Relaxed surfaces of VSiNi14 (Pmmm)

Miller indices refer to the conventional cell with roughly a = 4.9 Å, b = 5.0 Å, c = 6.9 Å. A slab's termination, or an adsorbate's site, needn't be the most stable one. Unless it was free, the lattice is the bulk crystal's, which may come from another functional.

A (011) slab (28 Ni, 2 Si and 2 V atoms, net moment 9.5 μB), relaxed in RPBE with the first 16 atoms held:
32
Lattice="5.0557 0 0 0 8.6759 0 0 0 20.7685" pbc="T T F"
Si 0 1.402 6.009
Ni 2.528 1.47 6.044
Ni 1.23 3.579 6.083
Ni 3.826 3.579 6.083
Ni 0 5.803 6.087
Ni 2.528 5.822 6.102
Ni 1.255 7.994 6.071
Ni 3.8 7.994 6.071
Ni 1.254 0.831 8.083
Ni 3.801 0.831 8.083
V 0 2.984 8.1
Ni 2.528 2.984 8.1
Ni 1.254 5.137 8.117
Ni 3.801 5.137 8.117
Ni 0 7.322 8.1
Ni 2.528 7.322 8.1
Ni 0 0.135 10.145
Ni 1.257 2.326 10.137
Ni 3.798 2.326 10.137
Ni 2.528 4.474 10.148
Ni 2.528 0.141 10.154
Si 0 4.498 10.188
Ni 1.244 6.608 10.186
Ni 3.811 6.608 10.186
Ni 1.245 3.828 12.145
Ni 3.81 3.828 12.145
Ni 0 1.624 12.169
Ni 2.528 1.622 12.213
Ni 2.528 5.95 12.203
Ni 1.269 8.13 12.167
Ni 3.786 8.13 12.167
V 0 6.021 12.305

A (011) slab with N added as an adsorbate (1 N, 28 Ni, 2 Si and 2 V atoms, net moment 11.3 μB), relaxed in RPBE with the first 16 atoms held:
33
Lattice="5.0557 0 0 0 8.6759 0 0 0 20.7685" pbc="T T F"
Si 0 1.402 6.009
Ni 2.528 1.47 6.044
Ni 1.23 3.579 6.083
Ni 3.826 3.579 6.083
Ni 0 5.803 6.087
Ni 2.528 5.822 6.102
Ni 1.255 7.994 6.071
Ni 3.8 7.994 6.071
Ni 1.254 0.831 8.083
Ni 3.801 0.831 8.083
V 0 2.984 8.1
Ni 2.528 2.984 8.1
Ni 1.254 5.137 8.117
Ni 3.801 5.137 8.117
Ni 0 7.322 8.1
Ni 2.528 7.322 8.1
Ni 1.259 2.324 10.119
Ni 3.797 2.324 10.119
Ni 2.528 4.487 10.144
Ni 0 0.14 10.155
Ni 2.528 0.128 10.194
Si 0 4.505 10.175
Ni 1.236 6.625 10.189
Ni 3.82 6.625 10.189
Ni 1.248 3.831 12.134
Ni 3.808 3.831 12.134
Ni 0 1.702 12.151
Ni 2.528 1.657 12.178
Ni 2.528 5.939 12.163
Ni 1.294 8.206 12.297
Ni 3.761 8.206 12.297
V 0 5.993 12.378
N 0 7.432 13.374

A (011) slab with N added as an adsorbate (1 N, 28 Ni, 2 Si and 2 V atoms, net moment 11.1 μB), relaxed in RPBE with the first 16 atoms held:
33
Lattice="5.0557 0 0 0 8.6759 0 0 0 20.7685" pbc="T T F"
Si 0 1.402 6.009
Ni 2.528 1.47 6.044
Ni 1.23 3.579 6.083
Ni 3.826 3.579 6.083
Ni 0 5.803 6.087
Ni 2.528 5.822 6.102
Ni 1.255 7.994 6.071
Ni 3.8 7.994 6.071
Ni 1.254 0.831 8.083
Ni 3.801 0.831 8.083
V 0 2.984 8.1
Ni 2.528 2.984 8.1
Ni 1.254 5.137 8.117
Ni 3.801 5.137 8.117
Ni 0 7.322 8.1
Ni 2.528 7.322 8.1
Ni 0.017 0.135 10.142
Ni 1.262 2.334 10.114
Ni 3.798 2.331 10.119
Ni 2.523 0.141 10.154
Ni 2.53 4.502 10.157
Si 5.053 4.509 10.18
Ni 1.234 6.619 10.19
Ni 3.807 6.62 10.208
Ni 0.003 1.655 12.15
Ni 1.225 3.809 12.114
Ni 3.795 3.814 12.134
Ni 3.815 8.189 12.13
Ni 2.529 1.653 12.184
Ni 2.536 5.959 12.312
Ni 1.306 8.218 12.271
V 4.997 5.974 12.389
N 1.216 6.737 13.335

A (011) slab with N added as an adsorbate (1 N, 28 Ni, 2 Si and 2 V atoms, net moment 11.2 μB), relaxed in RPBE with the first 16 atoms held:
33
Lattice="5.0557 0 0 0 8.6759 0 0 0 20.7685" pbc="T T F"
Si 0 1.402 6.009
Ni 2.528 1.47 6.044
Ni 1.23 3.579 6.083
Ni 3.826 3.579 6.083
Ni 0 5.803 6.087
Ni 2.528 5.822 6.102
Ni 1.255 7.994 6.071
Ni 3.8 7.994 6.071
Ni 1.254 0.831 8.083
Ni 3.801 0.831 8.083
V 0 2.984 8.1
Ni 2.528 2.984 8.1
Ni 1.254 5.137 8.117
Ni 3.801 5.137 8.117
Ni 0 7.322 8.1
Ni 2.528 7.322 8.1
Ni 0 0.134 10.137
Ni 2.528 0.152 10.136
Ni 1.255 2.349 10.14
Ni 3.8 2.349 10.14
Si 0 4.51 10.201
Ni 2.528 4.469 10.177
Ni 1.25 6.606 10.179
Ni 3.806 6.606 10.179
Ni 0 1.584 12.148
Ni 2.528 1.648 12.193
Ni 2.528 5.995 12.172
Ni 1.286 8.175 12.165
Ni 3.769 8.175 12.165
Ni 1.249 3.799 12.253
Ni 3.806 3.799 12.253
V 0 6.104 12.37
N 0 4.642 13.337
